Computed properties of Sc2Ti6As3P (Amm2)

Sc2Ti6As3P was derived from ScTi3As2 (I4mm; itself a constructed crystal) by replacing 25% of the As by P in an ordered pattern.

r2SCAN: meta-GGA DFT (VASP), gave the structure
PBEsol: plane-wave DFT (VASP), relaxed for itself
PET-OMAD-S: machine-learned potential, relaxed for itself

Computing times, on virtual CPUs of a shared Intel Xeon server
Method | k-points | One run
r2SCAN (VASP) | 7×7×7 | 2.9 min on 8 CPUs
PBEsol (VASP) | 7×7×7 | 2.2 min on 6 CPUs
PET-OMAD-S | n/a | under 1 s on 1 CPU
One run is the wall time to compute the 12-atom cell from scratch, at fixed geometry with those k-points, plus any analysis of its bands, orbitals and charges, which differs between methods.

The formation energy's elemental references include orthorhombic P. The density of states is a broadened average over interpolated bands, and can be 20% or more from the value at the Fermi level itself.

data_Sc2Ti6As3P
_symmetry_space_group_name_H-M 'Amm2'
_symmetry_Int_Tables_number 38
_cell_length_a 5.259
_cell_length_b 5.259
_cell_length_c 14.388
_cell_angle_alpha 90
_cell_angle_beta 90
_cell_angle_gamma 90
loop_
_atom_site_label
_atom_site_fract_x
_atom_site_fract_y
_atom_site_fract_z
Sc1 0 0 0.9992
Sc2 0.5 0 0.4996
Ti1 0.5 0 0.1446
Ti2 0 0 0.6412
Ti3 0.2484 0.2483 0.3198
P1 0 0 0.4527
As1 0.5 0 0.9551
As2 0 0 0.1853
As3 0.5 0 0.6863

Formation energy (eV/atom): r2SCAN gives −1.050, PBEsol gives −1.016, PET-OMAD-S gives −1.022
Volume per atom (Å³): r2SCAN gives 16.58, PBEsol gives 16.06, PET-OMAD-S gives 16.08
Bulk modulus (GPa): PET-OMAD-S gives 121
Density of states within 0.4 eV of E_F (states/eV per atom): r2SCAN gives 0.75, PBEsol gives 0.78

It has no band gap in r2SCAN, and the states at the Fermi level are mainly Ti d.

At 0 K, PET-OMAD-S finds no imaginary vibration in a supercell of 48 atoms. Its r2SCAN energy of mixing from ScTi3As2 and ScTi3P2 in the I4mm structure is +7 meV/atom.